Relaxed structures from a DFT study of one Li atom on free-standing monolayer 1H-MoTe2 with O in place of one Te of the upper face

They can include metastable forms and reference structures, such as a clean host or a free molecule. Learned potentials proposed many of the starting structures, and made any amorphous part.

A slab (LiMo21OTe41, net moment 1 μB), relaxed in r2SCAN+rVV10:
64
Lattice="15.928 3.0653 0 -10.6187 12.2614 0 0 0 18" pbc="T T F"
Te 5.245 15.283 6.659
Te -1.776 3.026 6.994
Te 1.828 3.023 7.041
Te 5.35 3.082 7.025
Te 8.857 3.066 7.049
Te 12.374 3.072 6.994
Te -3.54 6.113 7.037
Te 0.011 6.115 7.003
Te 3.56 6.136 7.03
Te 10.609 6.136 7.027
Te -5.312 9.198 7.004
Te -1.774 9.188 7.036
Te 1.774 9.18 7.038
Te 5.31 9.196 7.022
Te 8.836 9.21 7.047
Te -0.007 12.248 7.001
Te 3.535 12.239 6.986
Te -7.073 12.313 7.031
Te -3.525 12.265 7.021
Te 7.043 12.274 6.994
Te 7.084 6.141 7.062
Mo 1.493 0.839 8.674
Mo 14.289 3.963 8.701
Mo 5.261 13.448 8.7
Mo 5.377 1.07 8.827
Mo -0.01 4.06 8.773
Mo 3.626 4.115 8.833
Mo 10.641 4.101 8.823
Mo -1.754 7.127 8.817
Mo 1.772 7.123 8.825
Mo 12.391 7.109 8.817
Mo -5.31 7.168 8.823
Mo 5.301 7.181 8.844
Mo 8.862 7.164 8.843
Mo -7.102 10.214 8.774
Mo -3.559 10.224 8.819
Mo 0.006 10.224 8.818
Mo 3.558 10.223 8.817
Mo 7.041 10.251 8.822
Mo -1.749 13.261 8.827
Mo 1.775 13.278 8.776
Mo 7.095 4.091 8.851
O 5.223 15.269 9.728
Te 1.75 2.945 10.504
Te -7.179 12.287 10.511
Te -1.717 2.942 10.554
Te 8.887 3.055 10.621
Te 12.488 3.06 10.558
Te -3.532 6.108 10.604
Te 0.003 6.076 10.605
Te 3.541 6.132 10.642
Te 7.085 6.148 10.633
Te 10.633 6.128 10.634
Te -5.345 9.218 10.605
Te -1.773 9.186 10.6
Te 1.776 9.192 10.606
Te 5.304 9.224 10.638
Te 8.833 9.235 10.615
Te -3.526 12.255 10.631
Te 0.035 12.264 10.612
Te 3.581 12.337 10.561
Te 6.996 12.374 10.555
Te 5.34 3.07 10.657
Li 0.615 0.388 11.341

A slab (LiMo21OTe41, net moment 1 μB), relaxed in r2SCAN+rVV10:
64
Lattice="15.928 3.0653 0 -10.6187 12.2614 0 0 0 18" pbc="T T F"
Te -10.556 12.223 6.658
Te -1.824 3.041 7.031
Te 1.771 3.025 6.994
Te 5.303 3.065 7.023
Te 8.829 3.079 7.031
Te 12.39 3.134 7.04
Te -3.557 6.139 7.018
Te -0.007 6.126 7.002
Te 3.528 6.11 7.046
Te 10.576 6.154 7.023
Te -5.3 9.195 7
Te -1.767 9.195 7.035
Te 1.779 9.203 7.035
Te 5.303 9.183 7.025
Te 8.838 9.201 7.048
Te 7.075 12.244 6.991
Te -7.063 12.268 6.985
Te -3.534 12.272 7.037
Te 0.002 12.277 7.003
Te 3.569 12.274 6.992
Te 7.061 6.127 7.061
Mo 1.644 0.894 8.698
Mo 14.449 3.934 8.674
Mo 5.345 13.453 8.699
Mo 5.291 1.034 8.816
Mo 3.523 4.036 8.822
Mo 0.009 4.068 8.772
Mo 7.053 4.065 8.844
Mo 10.549 4.147 8.832
Mo -1.772 7.129 8.817
Mo 1.75 7.142 8.821
Mo -5.307 7.18 8.825
Mo 5.287 7.157 8.841
Mo 8.832 7.163 8.849
Mo 12.304 7.186 8.825
Mo -7.084 10.223 8.774
Mo -3.554 10.219 8.817
Mo 0.008 10.242 8.815
Mo 3.569 10.241 8.815
Mo 7.049 10.229 8.821
Mo -1.752 13.298 8.825
Mo 1.793 13.288 8.773
O -10.533 12.208 9.727
Te -1.751 2.967 10.508
Te 12.501 3.106 10.505
Te 1.706 2.935 10.554
Te 5.282 3.046 10.638
Te 8.843 3.064 10.641
Te -3.548 6.144 10.629
Te -0.007 6.087 10.604
Te 3.507 6.097 10.614
Te 7.055 6.126 10.632
Te -5.336 9.223 10.611
Te -1.766 9.196 10.599
Te 1.78 9.212 10.602
Te 5.298 9.209 10.632
Te 8.832 9.233 10.619
Te -7.172 12.258 10.558
Te -3.545 12.267 10.606
Te 0.041 12.289 10.604
Te 7.028 12.348 10.557
Te 3.614 12.365 10.552
Te 10.592 6.153 10.656
Li 15.326 3.472 11.342

A slab (LiMo21OTe41, net moment 1 μB), relaxed in r2SCAN+rVV10:
64
Lattice="15.928 3.0653 0 -10.6187 12.2614 0 0 0 18" pbc="T T F"
Te -10.572 12.21 6.668
Te -1.84 3.025 7.04
Te 1.753 3.013 6.998
Te 5.285 3.052 7.026
Te 8.809 3.067 7.034
Te -3.569 6.128 7.025
Te -0.023 6.112 7.011
Te 10.561 6.145 7.03
Te -5.313 9.183 7.006
Te -1.779 9.184 7.042
Te 1.766 9.192 7.047
Te 5.287 9.172 7.036
Te 7.061 12.23 6.999
Te -7.077 12.254 6.987
Te -3.549 12.26 7.042
Te -0.014 12.267 7.011
Te 3.551 12.263 7.006
Te 12.375 3.125 7.053
Te 3.51 6.1 7.051
Te 7.043 6.116 7.067
Te 8.823 9.189 7.055
Mo 1.636 0.882 8.703
Mo 14.434 3.923 8.691
Mo 5.333 13.44 8.707
Mo 5.274 1.02 8.82
Mo 3.506 4.025 8.824
Mo -0.012 4.051 8.78
Mo 7.034 4.052 8.848
Mo 10.523 4.135 8.838
Mo -1.787 7.119 8.825
Mo 1.734 7.128 8.83
Mo 5.269 7.143 8.849
Mo -5.321 7.168 8.832
Mo 12.292 7.174 8.832
Mo -7.097 10.212 8.78
Mo -3.567 10.208 8.823
Mo -0.007 10.233 8.825
Mo 3.555 10.23 8.828
Mo 7.035 10.216 8.83
Mo -1.769 13.288 8.831
Mo 1.77 13.279 8.784
Mo 8.814 7.151 8.855
O -10.536 12.203 9.727
Te -1.767 2.942 10.518
Te 12.469 3.104 10.516
Te 1.692 2.919 10.555
Te 5.262 3.033 10.641
Te 8.82 3.053 10.649
Te -3.561 6.13 10.637
Te -0.025 6.069 10.611
Te 3.489 6.081 10.621
Te 7.038 6.112 10.638
Te -5.348 9.211 10.616
Te -1.78 9.185 10.607
Te 1.762 9.196 10.611
Te 5.285 9.192 10.641
Te 8.819 9.219 10.626
Te -7.185 12.248 10.566
Te -3.562 12.256 10.611
Te 0.018 12.28 10.614
Te 7.021 12.335 10.566
Te 3.587 12.352 10.569
Te 10.578 6.144 10.66
Li 4.595 15.115 11.332

A slab (LiMo21OTe41, net moment 1 μB), relaxed in r2SCAN+rVV10:
64
Lattice="15.928 3.0653 0 -10.6187 12.2614 0 0 0 18" pbc="T T F"
Li 5.305 13.115 6.296
Te -0.002 0.138 7.639
Te -1.802 3.095 8.03
Te 1.796 3.09 8.036
Te 12.406 3.096 8.027
Te -7.093 12.294 8.028
Te 5.327 3.072 8.076
Te 8.865 3.062 8.097
Te -3.556 6.141 8.093
Te -0.013 6.137 8.052
Te 3.533 6.119 8.099
Te 7.09 6.113 8.117
Te 10.614 6.131 8.07
Te 5.308 9.126 8.059
Te -5.312 9.196 8.055
Te -1.769 9.201 8.096
Te 1.755 9.163 8.067
Te 8.856 9.164 8.078
Te 3.556 12.205 8.102
Te 7.049 12.209 8.108
Te -3.546 12.264 8.088
Te -0.006 12.259 8.054
Mo 1.598 0.968 9.721
Mo 14.329 4.04 9.72
Mo 5.299 13.643 9.694
Mo -0.007 4.076 9.82
Mo -7.089 10.252 9.814
Mo 1.773 13.315 9.813
Mo 5.277 1.039 9.859
Mo 3.548 4.06 9.871
Mo 7.087 4.062 9.895
Mo 10.665 4.101 9.863
Mo -1.765 7.139 9.875
Mo 1.736 7.135 9.879
Mo 5.301 7.134 9.896
Mo 8.881 7.144 9.895
Mo 12.375 7.138 9.866
Mo -5.339 7.171 9.878
Mo 3.552 10.101 9.865
Mo 7.056 10.106 9.871
Mo -3.565 10.215 9.874
Mo 0.026 10.233 9.872
Mo -1.753 13.271 9.877
O -0.002 0.107 10.671
Te 3.651 12.336 11.522
Te 6.954 12.346 11.522
Te -1.727 2.97 11.599
Te 1.717 2.961 11.599
Te 12.548 3.088 11.589
Te -7.229 12.288 11.588
Te 5.301 3.046 11.685
Te 8.9 3.056 11.668
Te -3.549 6.126 11.661
Te -0.015 6.083 11.666
Te 3.512 6.096 11.673
Te 7.09 6.113 11.682
Te 10.646 6.114 11.69
Te -5.369 9.229 11.659
Te -1.769 9.203 11.655
Te 1.767 9.182 11.683
Te 5.301 9.167 11.704
Te 8.843 9.197 11.693
Te -3.565 12.267 11.658
Te 0.054 12.287 11.657

A slab (LiMo21OTe41, net moment 1 μB), relaxed in r2SCAN+rVV10:
64
Lattice="15.928 3.0653 0 -10.6187 12.2614 0 0 0 18" pbc="T T F"
Li 3.219 14.221 6.241
Te -10.544 12.239 7.709
Te 1.783 3.037 8.097
Te -1.811 3.05 8.138
Te 5.306 3.067 8.129
Te 8.812 3.072 8.13
Te -0.005 6.121 8.12
Te -3.547 6.152 8.128
Te 10.575 6.172 8.136
Te -5.291 9.2 8.114
Te 1.77 9.188 8.143
Te 5.315 9.166 8.134
Te 7.089 12.241 8.093
Te -7.04 12.272 8.084
Te -3.523 12.27 8.148
Te 0.006 12.278 8.119
Te 3.587 12.255 8.129
Te 12.389 3.164 8.185
Te 3.529 6.114 8.155
Te 7.065 6.124 8.172
Te -1.76 9.197 8.154
Te 8.846 9.205 8.161
Mo 1.652 0.892 9.783
Mo 14.477 3.944 9.79
Mo 5.371 13.48 9.791
Mo 5.302 1.036 9.922
Mo 3.529 4.042 9.926
Mo 0.012 4.058 9.885
Mo 10.521 4.139 9.934
Mo -1.767 7.132 9.934
Mo 1.752 7.14 9.935
Mo -5.3 7.184 9.938
Mo 12.324 7.199 9.931
Mo -7.082 10.231 9.879
Mo -3.547 10.224 9.933
Mo 0.019 10.247 9.931
Mo 3.567 10.213 9.917
Mo 7.05 10.232 9.927
Mo -1.746 13.301 9.937
Mo 1.792 13.295 9.887
Mo 7.054 4.062 9.952
Mo 5.29 7.149 9.952
Mo 8.831 7.166 9.958
O -10.513 12.218 10.744
Te -1.75 2.942 11.619
Te 12.514 3.14 11.603
Te 3.639 12.371 11.64
Te 1.714 2.913 11.651
Te 5.281 3.045 11.747
Te -3.541 6.144 11.746
Te -0.005 6.074 11.718
Te 3.508 6.091 11.728
Te 7.06 6.123 11.744
Te -5.337 9.231 11.721
Te -1.758 9.2 11.714
Te 1.786 9.209 11.719
Te 5.301 9.207 11.74
Te 8.834 9.237 11.729
Te -7.177 12.271 11.66
Te -3.542 12.272 11.72
Te 0.054 12.301 11.72
Te 7.023 12.361 11.664
Te 8.841 3.066 11.759
Te 10.607 6.154 11.754

A slab (LiMo21OTe41, net moment 1 μB), relaxed in r2SCAN+rVV10:
64
Lattice="15.928 3.0653 0 -10.6187 12.2614 0 0 0 18" pbc="T T F"
Te -10.437 12.058 6.771
Te -1.904 3.285 7.071
Te -6.903 12.151 7.058
Te 1.612 2.941 7.216
Te 5.254 3.042 7.234
Te -0.02 6.272 7.151
Te -5.264 9.151 7.228
Te 7.12 12.154 7.209
Te 3.474 6.101 7.266
Te 7.02 6.103 7.313
Te 10.546 6.075 7.296
Te -3.571 6.167 7.264
Te 8.831 9.143 7.292
Te 1.776 9.249 7.329
Te 5.261 9.183 7.285
Te -1.76 9.256 7.274
Te -3.492 12.286 7.303
Te 3.506 12.347 7.346
Te 8.883 3.088 7.371
Te 0.054 12.359 7.36
Te 12.761 3.317 7.806
Mo -0.487 1.63 8.672
Mo 1.89 0.652 8.819
Mo -0.18 4.302 8.947
Mo 5.446 13.358 8.945
Mo 3.444 4.009 9.007
Mo -1.757 7.185 9.048
Mo -7.044 10.191 8.983
Mo -5.381 13.257 9.025
Mo 6.975 4.037 9.087
Mo 1.711 7.132 9.065
Mo 5.229 7.137 9.082
Mo 8.806 7.124 9.106
Mo -5.325 7.161 9.066
Mo 12.248 7.179 9.051
Mo -3.562 10.214 9.065
Mo 7.051 10.176 9.068
Mo -0.023 10.26 9.105
Mo 3.575 10.261 9.113
Mo -1.763 13.296 9.144
Mo 10.567 4.165 9.222
Mo 1.756 13.303 9.25
O -10.441 12.183 9.792
Te 1.519 2.83 10.574
Te -1.873 2.875 10.669
Te 5.167 3.013 10.845
Te 3.447 6.036 10.836
Te -3.542 6.144 10.847
Te -7.132 12.181 10.836
Te 7.098 12.287 10.807
Te 8.742 3.08 10.937
Te -0.051 6.146 10.893
Te 6.997 6.095 10.871
Te -5.332 9.191 10.851
Te -1.799 9.207 10.872
Te 1.766 9.202 10.861
Te 5.296 9.17 10.895
Te 8.825 9.196 10.872
Te -3.603 12.264 10.857
Te 3.664 12.361 10.892
Te 10.561 6.191 10.955
Te -0.045 12.241 10.977
Li 14.838 3.061 11.098
Te 12.129 2.997 11.23

A slab (LiMo21OTe41, net moment 1 μB), relaxed in r2SCAN+rVV10:
64
Lattice="15.928 3.0653 0 -10.6187 12.2614 0 0 0 18" pbc="T T F"
Te -10.443 12.168 6.957
Te -6.849 12.109 7.14
Te 5.245 3.014 7.337
Te 8.715 3.009 7.332
Te 12.146 2.957 7.266
Te -1.821 3.122 7.307
Te -3.542 6.125 7.349
Te 0.005 6.215 7.275
Te -5.259 9.098 7.33
Te 7.122 12.199 7.34
Te 1.695 2.942 7.372
Te 3.498 6.097 7.376
Te 7.021 6.093 7.401
Te 10.558 6.091 7.401
Te 8.839 9.149 7.384
Te -1.766 9.156 7.375
Te 1.8 9.218 7.408
Te 5.291 9.185 7.374
Te -3.51 12.203 7.375
Te -0.033 12.204 7.362
Te 3.571 12.36 7.405
Mo 2.046 0.625 8.969
Mo -0.249 1.646 8.958
Mo 3.499 4.018 9.142
Mo -0.077 4.306 9.124
Li 13.017 4.457 9.101
Mo -6.999 10.181 9.099
Mo -5.352 13.217 9.123
Mo 5.474 13.459 9.079
Mo 6.971 4.004 9.169
Mo 10.399 4.011 9.164
Mo -5.296 7.116 9.172
Mo -1.753 7.103 9.172
Mo 1.737 7.126 9.173
Mo 5.248 7.141 9.178
Mo 8.799 7.121 9.183
Mo 12.327 7.212 9.169
Mo -3.551 10.149 9.161
Mo -0.023 10.187 9.18
Mo 7.069 10.187 9.164
Mo 3.587 10.271 9.175
Mo -1.785 13.257 9.171
Mo 1.68 13.253 9.167
O -10.252 12.212 9.984
Te 1.647 2.839 10.77
Te -1.757 2.946 10.887
Te 10.572 6.084 10.948
Te 1.804 9.217 10.95
Te -3.564 12.213 10.934
Te 7.095 12.3 10.912
Te 3.633 12.441 10.893
Te 5.211 2.983 10.956
Te 8.719 3.009 11.007
Te 12.191 2.978 11.014
Te -3.537 6.114 11
Te 3.489 6.06 10.954
Te 7.015 6.082 10.957
Te 0.002 6.157 11.043
Te -5.311 9.143 10.962
Te -1.782 9.154 10.969
Te 5.299 9.2 10.978
Te 8.831 9.17 10.969
Te -7.036 12.142 10.994
Te -0.033 12.214 10.985
